Relaxed structures from a DFT study of these cases:
- the reaction InCl3(CH3CN)* + CH3CN(g) → InCl3(CH3CN)2* at a top In atom (originally bonded to 5 O) on bare bixbyite In2O3(111)
- the reaction InCl3(CH3CN)2* + 3 H* (on O) → In vacancy holding 3 H + InCl3(CH3CN)2(g) at a top In atom (originally bonded to 5 O) on bare bixbyite In2O3(111)
- the reaction In* + 3 HCl(g) + 2 CH3CN(g) → In vacancy holding 3 H + InCl3(CH3CN)2(g) at a top In atom (originally bonded to 5 O) on bare bixbyite In2O3(111)
- the etch reaction 1/2 In2O3(s) + 3 HCl(g) + 2 CH3CN(g) → InCl3(CH3CN)2(g) + 1.5 H2O(g) of bulk In2O3 (Ia-3)
- a top In atom (originally bonded to 5 O) carrying 3 Cl and 1 CH3CN (the surface has 3 H on its O atoms) on bare bixbyite In2O3(111)
- a top In atom (originally bonded to 5 O) carrying 3 Cl and 2 CH3CN (the surface has 3 H on its O atoms) on bare bixbyite In2O3(111)

They can include metastable forms and reference structures, such as a clean host or a free molecule. Learned potentials proposed many of the starting structures, and made any amorphous part.

A slab (4 C, 3 Cl, 9 H, 48 In, 2 N and 72 O atoms), relaxed in r2SCAN+rVV10 with the first 40 atoms held:
138
Lattice="14.3236 0 0 -7.1618 12.4046 0 0 0 27.5" pbc="T T F"
O -0.072 6.263 6
O 1.769 9.211 6
O -1.705 9.331 6
O 3.417 6.011 6.369
O -3.668 6.436 6.37
O 0.243 12.359 6.369
O 10.505 0.03 6.508
O 8.788 2.981 6.468
O 1.933 3.287 6.508
O 5.347 3.3 6.468
O 7.343 6.12 6.468
O 9.039 9.083 6.508
In -0.003 8.268 6.784
In 6.966 1.944 6.857
In 9.152 5.06 6.857
In 5.36 5.396 6.857
In -1.804 5.543 6.966
In 3.259 8.071 6.965
In -1.463 11.191 6.966
In 10.611 2.016 7.104
In 3.6 2.203 7.105
In 1.517 5.307 7.093
In 7.267 8.181 7.105
In -3.327 8.433 7.094
In 1.802 11.065 7.093
In 0.326 2.225 7.333
In -5.4 11.005 7.333
In 5.066 11.575 7.333
O 1.904 0.682 7.372
O 12.775 1.308 7.37
O 6.798 10.41 7.373
O 5.116 0.781 7.595
O 11.085 4.04 7.595
O 5.277 7.579 7.595
O -0.346 4.232 7.854
O 3.665 9.989 7.854
O -3.326 10.585 7.854
O 1.596 7.308 8.069
O -1.633 7.364 8.07
O 0.03 10.133 8.069
O 7.194 2.214 8.972
O 5.436 5.014 8.999
O 8.806 5.161 8.954
O 10.508 1.825 9.229
O 7.479 8.205 9.23
O 3.536 2.396 9.262
O -3.924 8.295 9.339
O 1.928 4.862 9.372
O 1.973 11.646 9.351
O 0.315 1.996 9.465
O -5.604 11.151 9.465
O 5.275 11.683 9.46
In 2.052 0.843 9.814
In 5.376 1.237 9.754
In 12.576 1.363 9.826
In 10.516 3.985 9.767
In 5.584 7.121 9.763
In 6.84 10.222 9.82
In -0.013 4.149 9.967
In 7.185 4.155 9.985
In -3.599 10.327 9.952
In 3.573 10.344 9.975
In 1.733 6.912 10.11
In -2.055 7.451 10.108
In 0.307 10.454 10.121
In 8.719 1.15 10.203
In 8.969 6.987 10.169
In 3.765 4.272 10.281
O -1.595 9.54 10.45
O -0.315 6.296 10.478
O 1.892 8.988 10.475
O -1.94 3.404 10.561
O 5.181 9.032 10.58
O -3.26 12.37 10.561
O 6.845 0.06 10.749
O 10.849 5.893 10.693
O 3.788 6.453 10.735
O 8.849 3.239 11.024
O 7.087 6.089 10.993
O 5.571 3.075 11.077
O 1.673 0.953 11.874
O 12.739 0.953 11.863
O 7.118 10.577 11.863
H 5.7 2.966 12.037
O 0.285 4.059 12.086
O -3.87 10.097 12.065
O 3.496 10.688 12.096
O 9.106 0.72 12.268
O 9.213 7.542 12.303
O 3.152 4.237 12.356
O 0.335 10.211 12.482
In -0.36 6.065 12.614
O 1.499 6.985 12.608
O -1.937 7.605 12.558
In 2.091 9.115 12.62
In -1.787 9.681 12.582
In -1.53 2.977 12.837
In 10.721 6.088 12.819
In -3.846 12.216 12.782
In 3.586 6.24 12.854
In 5.339 9.619 12.861
In 0.031 12.378 12.922
In 11.053 0.203 12.999
In 1.754 2.789 12.977
In 8.605 9.517 12.952
In -0.016 0.028 13.13
In 7.426 6.421 13.065
In 8.993 2.881 13.17
O 8.975 5.026 13.393
O 3.796 8.238 13.433
O -1.901 11.608 13.368
O 10.953 2.265 13.542
O -1.951 5.005 13.451
O 5.524 5.621 13.543
O 7.034 2.024 13.619
O 6.938 8.382 13.602
O 3.326 1.666 13.924
O 0.054 2.016 13.947
O -5.467 11.363 13.946
O 5.397 11.473 13.957
H 4.128 2.171 14.108
H 5.492 4.967 14.266
Cl 1.116 11.99 15.269
In 6.901 1.917 15.705
H -4.894 11.944 15.71
Cl 9.007 3.127 15.951
Cl 5.287 3.719 16.047
N 5.19 0.545 16.17
C 4.077 0.332 16.365
C 2.688 0.064 16.59
H 2.163 1.015 16.696
H -4.599 11.87 17.492
H 10.386 0.758 17.802
N 7.372 1.327 17.999
C 8.391 0.858 18.268
H 2.509 11.628 18.342
C 9.693 0.3 18.512
H 10.017 0.512 19.53

A slab (4 C, 3 Cl, 9 H, 48 In, 2 N and 72 O atoms), relaxed in r2SCAN+rVV10 with the first 40 atoms held:
138
Lattice="14.3236 0 0 -7.1618 12.4046 0 0 0 27.5" pbc="T T F"
O -0.072 6.263 6
O 1.769 9.211 6
O -1.705 9.331 6
O 3.417 6.011 6.369
O -3.668 6.436 6.37
O 0.243 12.359 6.369
O 10.505 0.03 6.508
O 8.788 2.981 6.468
O 1.933 3.287 6.508
O 5.347 3.3 6.468
O 7.343 6.12 6.468
O 9.039 9.083 6.508
In -0.003 8.268 6.784
In 6.966 1.944 6.857
In 9.152 5.06 6.857
In 5.36 5.396 6.857
In -1.804 5.543 6.966
In 3.259 8.071 6.965
In -1.463 11.191 6.966
In 10.611 2.016 7.104
In 3.6 2.203 7.105
In 1.517 5.307 7.093
In 7.267 8.181 7.105
In -3.327 8.433 7.094
In 1.802 11.065 7.093
In 0.326 2.225 7.333
In -5.4 11.005 7.333
In 5.066 11.575 7.333
O 1.904 0.682 7.372
O 12.775 1.308 7.37
O 6.798 10.41 7.373
O 5.116 0.781 7.595
O 11.085 4.04 7.595
O 5.277 7.579 7.595
O -0.346 4.232 7.854
O 3.665 9.989 7.854
O -3.326 10.585 7.854
O 1.596 7.308 8.069
O -1.633 7.364 8.07
O 0.03 10.133 8.069
O 7.195 2.212 8.972
O 5.436 5.013 9
O 8.805 5.159 8.955
O 10.506 1.824 9.23
O 7.48 8.205 9.23
O 3.537 2.396 9.262
O -3.924 8.295 9.338
O 1.928 4.862 9.372
O 1.973 11.646 9.354
O 0.315 1.996 9.465
O -5.604 11.151 9.464
O 5.274 11.683 9.46
In 2.052 0.843 9.812
In 5.377 1.237 9.755
In 12.576 1.364 9.824
In 10.515 3.983 9.768
In 5.584 7.12 9.763
In 6.84 10.222 9.818
In -0.013 4.149 9.966
In 7.184 4.152 9.986
In -3.598 10.327 9.952
In 3.572 10.344 9.975
In 1.732 6.911 10.11
In -2.055 7.451 10.108
In 0.307 10.455 10.121
In 8.719 1.149 10.209
In 8.969 6.986 10.168
In 3.765 4.271 10.282
O -0.315 6.297 10.478
O 1.89 8.988 10.476
O -1.594 9.54 10.451
O -1.941 3.405 10.56
O 5.18 9.032 10.579
O -3.26 12.37 10.561
O 10.849 5.893 10.692
O 3.788 6.454 10.734
O 6.846 0.059 10.751
O 8.849 3.235 11.027
O 7.087 6.088 10.992
O 5.572 3.072 11.078
O 1.67 0.953 11.871
O 12.739 0.956 11.861
O 7.118 10.577 11.86
H 5.716 2.953 12.036
O 0.283 4.059 12.085
O -3.87 10.096 12.063
O 3.494 10.689 12.095
O 9.102 0.716 12.282
O 9.213 7.542 12.301
O 3.15 4.239 12.354
O 0.335 10.213 12.493
In -0.36 6.065 12.614
O 1.498 6.985 12.608
O -1.937 7.604 12.558
In 2.091 9.114 12.62
In -1.788 9.681 12.584
In -1.532 2.978 12.838
In 10.721 6.087 12.818
In -3.848 12.216 12.78
In 3.587 6.24 12.854
In 8.604 9.516 12.949
In 5.34 9.618 12.859
In 0.024 12.378 12.926
In 11.057 0.205 12.996
In 1.752 2.791 12.974
In -0.016 0.029 13.125
In 7.426 6.421 13.063
In 8.987 2.88 13.177
O 8.975 5.026 13.392
O 3.796 8.238 13.431
O -1.907 11.608 13.368
O 10.95 2.266 13.546
O -1.951 5.006 13.453
O 5.523 5.625 13.542
O 7.017 2.031 13.602
O 6.938 8.382 13.6
O 3.323 1.669 13.915
O 0.053 2.016 13.946
O -5.469 11.362 13.943
O 5.4 11.473 13.95
H 4.124 2.176 14.096
H 5.491 4.966 14.261
Cl 1.021 12.025 15.328
In 6.86 1.894 15.69
H -4.969 11.962 15.716
Cl 8.967 3.134 15.947
Cl 5.258 3.719 16.026
N 5.11 0.56 16.176
C 3.991 0.369 16.363
C 2.595 0.129 16.574
H 2.077 1.09 16.607
H -4.72 11.992 17.508
N 7.276 1.446 18.006
C 8.241 1.369 18.627
H 10.263 1.72 18.687
C 9.489 1.306 19.337
H 9.735 0.273 19.58
H 9.433 1.895 20.252

A slab (4 C, 3 Cl, 9 H, 48 In, 2 N and 72 O atoms), relaxed in r2SCAN+rVV10 with the first 40 atoms held:
138
Lattice="14.3236 0 0 -7.1618 12.4046 0 0 0 27.5" pbc="T T F"
O -0.072 6.263 6
O 1.769 9.211 6
O -1.705 9.331 6
O 3.417 6.011 6.369
O -3.668 6.436 6.37
O 0.243 12.359 6.369
O 10.505 0.03 6.508
O 8.788 2.981 6.468
O 1.933 3.287 6.508
O 5.347 3.3 6.468
O 7.343 6.12 6.468
O 9.039 9.083 6.508
In -0.003 8.268 6.784
In 6.966 1.944 6.857
In 9.152 5.06 6.857
In 5.36 5.396 6.857
In -1.804 5.543 6.966
In 3.259 8.071 6.965
In -1.463 11.191 6.966
In 10.611 2.016 7.104
In 3.6 2.203 7.105
In 1.517 5.307 7.093
In 7.267 8.181 7.105
In -3.327 8.433 7.094
In 1.802 11.065 7.093
In 0.326 2.225 7.333
In -5.4 11.005 7.333
In 5.066 11.575 7.333
O 1.904 0.682 7.372
O 12.775 1.308 7.37
O 6.798 10.41 7.373
O 5.116 0.781 7.595
O 11.085 4.04 7.595
O 5.277 7.579 7.595
O -0.346 4.232 7.854
O 3.665 9.989 7.854
O -3.326 10.585 7.854
O 1.596 7.308 8.069
O -1.633 7.364 8.07
O 0.03 10.133 8.069
O 7.28 2.168 8.937
O 5.457 5.076 8.958
O 8.791 5.137 8.964
O 10.526 1.816 9.228
O 3.444 2.372 9.226
O 7.489 8.196 9.228
O 1.953 4.856 9.367
O -3.909 8.31 9.389
O 1.985 11.628 9.354
O 0.303 1.985 9.471
O -5.597 11.162 9.478
O 5.274 11.681 9.469
In 10.509 3.994 9.738
In 5.353 1.318 9.791
In 12.582 1.365 9.782
In 5.582 7.107 9.765
In 6.846 10.207 9.777
In 2.052 0.853 9.864
In 0.035 4.131 9.975
In 7.131 4.107 10.008
In 3.571 10.319 9.967
In -3.58 10.361 9.983
In 1.759 6.884 10.115
In -2.038 7.442 10.12
In 0.306 10.447 10.097
In 8.723 1.135 10.159
In 8.968 6.968 10.165
In 3.851 4.234 10.265
O -1.948 3.408 10.546
O -0.312 6.259 10.507
O 1.856 8.992 10.491
O -1.567 9.536 10.501
O 5.184 9.032 10.567
O -3.268 12.394 10.642
O 6.839 0.037 10.724
O 10.848 5.885 10.709
O 3.795 6.483 10.749
O 5.561 3.075 10.942
O 8.885 3.218 11.016
O 7.111 6.084 11.005
O 7.127 10.518 11.824
O 1.624 1.012 11.942
O 12.755 0.981 11.855
O 0.247 3.963 12.131
O -3.843 10.111 12.119
O 3.504 10.668 12.091
O 3.117 4.275 12.233
O 9.102 0.684 12.265
O 9.21 7.5 12.338
In -0.341 6.022 12.649
O 1.484 6.982 12.592
O -1.916 7.591 12.599
In 2.085 9.084 12.621
In -1.78 9.678 12.628
In -1.621 3.009 12.736
O 0.358 10.242 12.658
In 10.721 6.098 12.833
In 5.342 9.553 12.824
In -0.032 12.396 12.827
In 11.083 0.171 12.938
In 3.551 6.195 12.89
In 8.624 9.482 12.947
In -3.866 12.262 12.924
In 7.167 12.352 13
In 1.849 2.878 13.065
In 9.056 2.878 13.089
In 7.406 6.382 13.075
O 3.787 8.223 13.435
O -1.881 11.628 13.424
O -1.978 4.981 13.454
O 8.983 4.973 13.485
O 10.951 2.211 13.62
O 5.498 5.679 13.611
O 6.947 8.365 13.608
O -5.53 11.321 13.945
O 5.426 11.45 13.922
O 7.439 1.785 13.956
O -0.084 1.959 14.001
O 3.225 1.643 14.081
H 5.477 4.86 14.143
H 6.708 2.264 14.403
H -0.088 2.004 14.964
Cl 1.957 4.38 15.221
Cl 5.622 3.442 15.738
H 6.428 11.18 15.829
In 3.406 2.252 16.015
H 7.722 0.847 16.41
N 1.428 0.942 16.401
H 7.856 10.3 16.403
N 4.666 0.249 16.487
C -6.323 12.36 16.489
C 7.216 11.16 16.596
C 5.763 0.334 16.83
C 7.126 0.506 17.259
H 6.778 11.086 17.591
H 0.363 11.977 17.655
H 7.149 1.272 18.035
Cl 3.309 2.701 18.331

A slab (4 C, 3 Cl, 9 H, 48 In, 2 N and 72 O atoms), relaxed in r2SCAN+rVV10 with the first 40 atoms held:
138
Lattice="14.3236 0 0 -7.1618 12.4046 0 0 0 27.5" pbc="T T F"
O -0.072 6.263 6
O 1.769 9.211 6
O -1.705 9.331 6
O 3.417 6.011 6.369
O -3.668 6.436 6.37
O 0.243 12.359 6.369
O 10.505 0.03 6.508
O 8.788 2.981 6.468
O 1.933 3.287 6.508
O 5.347 3.3 6.468
O 7.343 6.12 6.468
O 9.039 9.083 6.508
In -0.003 8.268 6.784
In 6.966 1.944 6.857
In 9.152 5.06 6.857
In 5.36 5.396 6.857
In -1.804 5.543 6.966
In 3.259 8.071 6.965
In -1.463 11.191 6.966
In 10.611 2.016 7.104
In 3.6 2.203 7.105
In 1.517 5.307 7.093
In 7.267 8.181 7.105
In -3.327 8.433 7.094
In 1.802 11.065 7.093
In 0.326 2.225 7.333
In -5.4 11.005 7.333
In 5.066 11.575 7.333
O 1.904 0.682 7.372
O 12.775 1.308 7.37
O 6.798 10.41 7.373
O 5.116 0.781 7.595
O 11.085 4.04 7.595
O 5.277 7.579 7.595
O -0.346 4.232 7.854
O 3.665 9.989 7.854
O -3.326 10.585 7.854
O 1.596 7.308 8.069
O -1.633 7.364 8.07
O 0.03 10.133 8.069
O 7.286 2.162 8.937
O 5.461 5.08 8.955
O 8.793 5.136 8.964
O 10.531 1.814 9.231
O 3.444 2.367 9.224
O 7.486 8.198 9.231
O 1.95 4.858 9.359
O -3.91 8.308 9.386
O 1.984 11.63 9.353
O 0.305 1.987 9.474
O -5.595 11.158 9.477
O 5.276 11.682 9.472
In 10.514 3.991 9.739
In 5.358 1.318 9.79
In 12.586 1.363 9.799
In 5.576 7.11 9.772
In 6.847 10.21 9.79
In 2.051 0.846 9.853
In 0.03 4.134 9.972
In 7.136 4.105 10.004
In 3.571 10.32 9.968
In -3.58 10.358 9.978
In 1.762 6.884 10.119
In -2.042 7.441 10.116
In 0.306 10.448 10.097
In 8.727 1.133 10.166
In 3.855 4.237 10.244
In 8.966 6.967 10.161
O -0.319 6.259 10.501
O 1.854 8.994 10.485
O -1.569 9.535 10.5
O -1.945 3.409 10.554
O 5.186 9.035 10.575
O -3.264 12.393 10.638
O 6.838 0.033 10.733
O 10.848 5.885 10.709
O 3.795 6.477 10.764
O 5.564 3.078 10.933
O 8.89 3.22 11.014
O 7.11 6.08 11.002
O 7.134 10.529 11.838
O 1.621 0.979 11.934
O 12.767 0.988 11.874
O 0.245 3.972 12.134
O -3.847 10.114 12.113
O 3.494 10.664 12.09
O 3.116 4.246 12.194
O 9.103 0.682 12.27
O 9.211 7.499 12.334
In -0.349 6.031 12.641
O 1.474 6.987 12.565
O -1.925 7.595 12.609
In 2.087 9.081 12.616
In -1.783 9.681 12.624
O 0.351 10.238 12.663
In -1.611 3.006 12.756
In 10.718 6.093 12.83
In 5.333 9.551 12.837
In -0.032 12.39 12.839
In 11.082 0.17 12.945
In 3.521 6.161 12.922
In 8.619 9.478 12.936
In -3.862 12.271 12.894
In 1.842 2.857 13.008
In 9.059 2.88 13.086
In 7.401 6.377 13.067
In 7.161 12.347 13.062
O 3.78 8.206 13.44
O -1.896 11.627 13.448
O -1.975 4.985 13.461
O 8.98 4.976 13.492
O 10.952 2.218 13.618
O 5.497 5.661 13.635
O 6.945 8.355 13.601
O 7.399 1.82 13.878
O 5.413 11.441 13.911
O -0.026 1.976 14.007
O -5.501 11.313 13.968
O 3.22 1.671 14.066
H 5.484 4.793 14.069
H 6.703 2.24 14.418
H 0.055 1.979 14.979
Cl 2.246 4.744 15.087
Cl 5.638 3.376 15.847
H -5.052 10.782 15.806
In 3.408 2.395 15.972
H -3.879 9.745 16.708
C -4.471 10.66 16.742
N 4.154 0.383 16.832
C -3.627 11.814 16.82
Cl 1.209 1.806 16.864
H 3.718 6.623 17.534
H -5.144 10.638 17.6
N 3.527 3.574 18.085
C 3.362 4.706 18.219
H 2.103 6.355 18.222
C 3.163 6.127 18.332
H 3.517 6.485 19.299

A slab (4 C, 3 Cl, 9 H, 48 In, 2 N and 72 O atoms), relaxed in r2SCAN+rVV10 with the first 40 atoms held:
138
Lattice="14.3236 0 0 -7.1618 12.4046 0 0 0 27.5" pbc="T T F"
O -0.072 6.263 6
O 1.769 9.211 6
O -1.705 9.331 6
O 3.417 6.011 6.369
O -3.668 6.436 6.37
O 0.243 12.359 6.369
O 10.505 0.03 6.508
O 8.788 2.981 6.468
O 1.933 3.287 6.508
O 5.347 3.3 6.468
O 7.343 6.12 6.468
O 9.039 9.083 6.508
In -0.003 8.268 6.784
In 6.966 1.944 6.857
In 9.152 5.06 6.857
In 5.36 5.396 6.857
In -1.804 5.543 6.966
In 3.259 8.071 6.965
In -1.463 11.191 6.966
In 10.611 2.016 7.104
In 3.6 2.203 7.105
In 1.517 5.307 7.093
In 7.267 8.181 7.105
In -3.327 8.433 7.094
In 1.802 11.065 7.093
In 0.326 2.225 7.333
In -5.4 11.005 7.333
In 5.066 11.575 7.333
O 1.904 0.682 7.372
O 12.775 1.308 7.37
O 6.798 10.41 7.373
O 5.116 0.781 7.595
O 11.085 4.04 7.595
O 5.277 7.579 7.595
O -0.346 4.232 7.854
O 3.665 9.989 7.854
O -3.326 10.585 7.854
O 1.596 7.308 8.069
O -1.633 7.364 8.07
O 0.03 10.133 8.069
O 7.238 2.187 8.945
O 8.776 5.156 8.938
O 5.428 5.061 8.971
O 10.528 1.81 9.217
O 7.475 8.204 9.231
O 3.485 2.378 9.25
O 1.964 4.838 9.402
O -3.921 8.308 9.364
O 1.966 11.623 9.356
O 0.304 1.983 9.467
O -5.584 11.144 9.478
O 5.275 11.678 9.471
In 10.529 3.994 9.727
In 2.058 0.837 9.807
In 5.368 1.325 9.803
In 12.575 1.363 9.822
In 5.575 7.115 9.76
In 6.844 10.213 9.806
In 0.007 4.134 9.967
In 7.134 4.132 9.968
In -3.563 10.34 9.979
In 3.563 10.329 9.979
In 8.725 1.14 10.141
In 1.748 6.892 10.103
In 8.966 6.972 10.145
In -2.049 7.445 10.119
In 0.284 10.441 10.124
In 3.825 4.233 10.325
O -0.293 6.267 10.453
O 1.881 8.976 10.492
O -1.601 9.553 10.507
O -1.941 3.402 10.573
O 5.173 9.026 10.586
O -3.244 12.383 10.629
O 6.839 0.069 10.747
O 10.813 5.872 10.683
O 3.79 6.445 10.758
O 8.886 3.254 10.943
O 5.575 3.11 11.04
O 7.1 6.084 10.989
O 1.641 0.964 11.863
O 12.696 0.97 11.879
O 7.123 10.537 11.852
O 0.276 4.041 12.101
O -3.801 10.121 12.146
O 3.473 10.679 12.109
O 9.146 0.747 12.229
O 9.209 7.528 12.319
O 3.155 4.252 12.431
O -1.958 7.52 12.388
H 6.479 2.583 12.512
O 0.292 10.241 12.467
In -0.375 6.046 12.597
O 1.465 7.005 12.639
In 2.053 9.124 12.639
In -1.778 9.609 12.7
In 10.722 6.084 12.81
In 5.332 9.596 12.847
In -3.878 12.222 12.8
In 7.225 0.026 12.854
In -1.545 2.971 12.857
In 3.542 6.268 12.866
In 11.049 0.182 13.019
In 1.748 2.789 12.983
In 9.062 2.903 12.999
In 7.419 6.413 13.042
In 8.618 9.501 12.97
In 14.292 0.016 13.062
H 5.464 4.642 13.149
O 7.022 2.208 13.255
O -1.969 4.981 13.46
O 8.969 4.994 13.487
O 5.508 5.53 13.542
O 3.779 8.245 13.454
O 10.921 2.253 13.649
O 6.927 8.356 13.615
O -1.862 11.725 13.613
H 4.202 2.144 13.821
O 3.364 1.673 13.903
O -5.517 11.369 13.909
O 5.409 11.455 13.942
O 0.05 1.991 13.961
Cl 1.029 11.896 15.136
Cl -1.864 9.032 15.183
H 5.994 4.509 15.573
In -1.564 11.54 15.745
H 0.725 0.961 15.831
H 7.638 3.889 15.785
N 5.722 1.422 15.981
C 6.124 2.494 16.066
C 6.617 3.84 16.173
N -3.722 11.856 16.23
H 7.468 11.714 16.315
C -4.829 12.147 16.332
C 0.97 0.148 16.529
H 6.611 4.155 17.217
H 0.833 0.485 17.557
Cl -0.969 11.156 17.993

A molecule (4 C, 3 Cl, 6 H, 1 In and 2 N atoms), relaxed in r2SCAN+rVV10:
16
pbc="F F F"
In 0.011 0.006 0.004
Cl -1.832 -1.338 -0.57
Cl 0.709 1.726 -1.442
Cl 1.153 -0.369 2.025
N 1.466 -1.521 -1.108
C 2.156 -2.263 -1.647
C 3.023 -3.194 -2.324
H 3.543 -2.689 -3.137
H 3.755 -3.593 -1.622
H 2.433 -4.015 -2.731
N -1.45 1.533 1.112
C -2.152 2.266 1.647
C -3.035 3.187 2.319
H -4.063 2.836 2.24
H -2.76 3.257 3.371
H -2.956 4.172 1.862
